Relaxed structures: Ra2AsI

Films of Ra2AsI with (11-20) faces were cut to different thicknesses. Each has the bulk's composition, and bare surfaces. Indices refer to the conventional cell of the ordered crystal (R-3m). The in-plane lattice was held at the bulk's, and all atoms relaxed.

Ra2AsI (R-3m), relaxed in HSE06:
{"group": "R-3m", "cell": {"a": 4.974, "c": 25.797}, "sites": [["As", "3a", 0, 0, 0], ["I", "3b", 0, 0, 0.5], ["Ra", "6c", 0, 0, 0.2658]]}

Ra2AsI (R-3m), relaxed in PBEsol:
{"group": "R-3m", "cell": {"a": 4.901, "c": 25.334}, "sites": [["As", "3a", 0, 0, 0], ["I", "3b", 0, 0, 0.5], ["Ra", "6c", 0, 0, 0.2647]]}

Ra2AsI (R-3m), relaxed in r2SCAN+D3(BJ)-ATM:
{"group": "R-3m", "cell": {"a": 4.957, "c": 25.609}, "sites": [["As", "3a", 0, 0, 0], ["I", "3b", 0, 0, 0.5], ["Ra", "6c", 0, 0, 0.2651]]}

The (11-20) surface of Ra2AsI (R-3m), 4.9 Å film, relaxed in HSE06:
8
Lattice="9.0667 0.0087 0 -2.7355 8.1677 0 0 0 15.4506" pbc="T T F"
I 4.533 0.004 6.401
Ra 1.229 2.23 6.69
Ra 5.102 5.946 6.69
As -1.368 4.084 6.943
As 0 0 8.507
Ra 6.47 1.862 8.761
Ra -0.139 6.314 8.761
I 3.166 4.088 9.049

The (11-20) surface of Ra2AsI (R-3m), 4.9 Å film, relaxed in PBEsol:
8
Lattice="8.906 -0.0016 0 -2.6961 8.05 0 0 0 15.4506" pbc="T T F"
I 4.453 -0.001 6.426
Ra 1.233 2.196 6.67
Ra 4.977 5.853 6.67
As -1.348 4.025 6.969
As 0 0 8.482
Ra 6.325 1.828 8.78
Ra -0.115 6.221 8.78
I 3.105 4.024 9.024

The (11-20) surface of Ra2AsI (R-3m), 4.9 Å film, relaxed in r2SCAN:
8
Lattice="9.0638 0.0024 0 -2.7403 8.1819 0 0 0 15.4506" pbc="T T F"
I 4.532 0.001 6.382
Ra 1.238 2.24 6.675
Ra 5.086 5.945 6.675
As -1.37 4.091 6.969
As 0 0 8.482
Ra 6.456 1.854 8.776
Ra -0.132 6.331 8.776
I 3.162 4.092 9.069

The (11-20) surface of Ra2AsI (R-3m), 4.9 Å film, relaxed in r2SCAN+D3(BJ)-ATM:
8
Lattice="9.0039 -0.0028 0 -2.7268 8.1416 0 0 0 15.4506" pbc="T T F"
I 4.502 -0.001 6.378
Ra 1.238 2.22 6.663
Ra 5.04 5.919 6.663
As -1.363 4.071 6.961
As 0 0 8.49
Ra 6.403 1.848 8.788
Ra -0.126 6.291 8.788
I 3.139 4.069 9.072

The (11-20) surface of Ra2AsI (R-3m), 7.4 Å film, relaxed in HSE06:
12
Lattice="9.0667 0.0087 0 -2.7355 8.1677 0 0 0 17.9011" pbc="T T F"
I 4.533 0.004 6.458
Ra 1.069 2.106 6.607
As -1.368 4.084 6.642
Ra 5.263 6.07 6.607
As 0 0 8.951
Ra 6.387 2.091 8.951
I 3.166 4.088 8.951
Ra -0.056 6.085 8.951
Ra 1.069 2.106 11.294
As -1.368 4.084 11.259
Ra 5.263 6.07 11.294
I 4.533 0.004 11.443

The (11-20) surface of Ra2AsI (R-3m), 7.4 Å film, relaxed in PBEsol:
12
Lattice="8.906 -0.0016 0 -2.6961 8.05 0 0 0 17.9011" pbc="T T F"
I 4.453 -0.001 6.503
Ra 1.082 2.06 6.628
Ra 5.127 5.989 6.628
As -1.348 4.025 6.67
As 0 0 8.951
Ra 6.254 2.05 8.951
I 3.105 4.024 8.951
Ra -0.044 5.999 8.951
As -1.348 4.025 11.231
Ra 1.082 2.06 11.273
Ra 5.127 5.989 11.273
I 4.453 -0.001 11.398

The (11-20) surface of Ra2AsI (R-3m), 7.4 Å film, relaxed in r2SCAN:
12
Lattice="9.0638 0.0024 0 -2.7403 8.1819 0 0 0 17.9011" pbc="T T F"
I 4.532 0.001 6.46
Ra 1.078 2.103 6.594
As -1.37 4.091 6.638
Ra 5.246 6.081 6.594
As 0 0 8.951
Ra 6.381 2.09 8.951
I 3.162 4.092 8.951
Ra -0.058 6.094 8.951
Ra 1.078 2.103 11.307
As -1.37 4.091 11.264
Ra 5.246 6.081 11.307
I 4.532 0.001 11.441

The (11-20) surface of Ra2AsI (R-3m), 7.4 Å film, relaxed in r2SCAN+D3(BJ)-ATM:
12
Lattice="9.0039 -0.0028 0 -2.7268 8.1416 0 0 0 17.9011" pbc="T T F"
I 4.502 -0.001 6.461
Ra 1.083 2.084 6.588
As -1.363 4.071 6.633
Ra 5.194 6.055 6.588
As 0 0 8.951
Ra 6.335 2.079 8.951
I 3.139 4.069 8.951
Ra -0.058 6.06 8.951
Ra 1.083 2.084 11.313
As -1.363 4.071 11.269
Ra 5.194 6.055 11.313
I 4.502 -0.001 11.44

The (11-20) surface of Ra2AsI (R-3m), 9.8 Å film, relaxed in HSE06:
16
Lattice="9.0667 0.0087 0 -2.7355 8.1677 0 0 0 20.3517" pbc="T T F"
I 4.533 0.004 6.586
Ra 1.123 2.097 6.582
Ra 5.208 6.079 6.582
As -1.368 4.084 6.678
As 0 0 8.782
I 3.166 4.088 8.81
Ra 6.468 2.118 8.902
Ra -0.137 6.059 8.902
I 4.533 0.004 11.542
Ra 1.231 1.975 11.45
Ra 5.1 6.202 11.45
As -1.368 4.084 11.57
As 0 0 13.673
Ra 6.576 1.995 13.769
I 3.166 4.088 13.766
Ra -0.245 6.181 13.769

The (11-20) surface of Ra2AsI (R-3m), 9.8 Å film, relaxed in PBEsol:
16
Lattice="8.906 -0.0016 0 -2.6961 8.05 0 0 0 20.3517" pbc="T T F"
Ra 1.13 2.054 6.612
Ra 5.08 5.994 6.612
I 4.453 -0.001 6.653
As -1.348 4.025 6.741
As 0 0 8.798
I 3.105 4.024 8.829
Ra 6.327 2.073 8.94
Ra -0.117 5.975 8.94
Ra 1.231 1.95 11.412
Ra 4.979 6.098 11.412
I 4.453 -0.001 11.523
As -1.348 4.025 11.553
As 0 0 13.61
Ra 6.428 1.969 13.74
I 3.105 4.024 13.698
Ra -0.218 6.079 13.74

The (11-20) surface of Ra2AsI (R-3m), 9.8 Å film, relaxed in r2SCAN:
16
Lattice="9.0638 0.0024 0 -2.7403 8.1819 0 0 0 20.3517" pbc="T T F"
I 4.532 0.001 6.584
Ra 1.131 2.097 6.565
Ra 5.192 6.088 6.565
As -1.37 4.091 6.68
As 0 0 8.774
I 3.162 4.092 8.823
Ra 6.459 2.117 8.909
Ra -0.135 6.067 8.909
Ra 1.235 1.976 11.443
Ra 5.089 6.208 11.443
I 4.532 0.001 11.528
As -1.37 4.091 11.577
As 0 0 13.671
Ra 6.563 1.997 13.786
I 3.162 4.092 13.768
Ra -0.239 6.188 13.786

The (11-20) surface of Ra2AsI (R-3m), 9.8 Å film, relaxed in r2SCAN+D3(BJ)-ATM:
16
Lattice="9.0039 -0.0028 0 -2.7268 8.1416 0 0 0 20.3517" pbc="T T F"
I 4.502 -0.001 6.588
Ra 1.135 2.08 6.564
Ra 5.142 6.058 6.564
As -1.363 4.071 6.679
As 0 0 8.779
I 3.139 4.069 8.84
Ra 6.409 2.105 8.915
Ra -0.132 6.034 8.915
Ra 1.231 1.963 11.437
Ra 5.046 6.176 11.437
I 4.502 -0.001 11.511
As -1.363 4.071 11.573
As 0 0 13.672
Ra 6.506 1.988 13.788
I 3.139 4.069 13.764
Ra -0.229 6.151 13.788
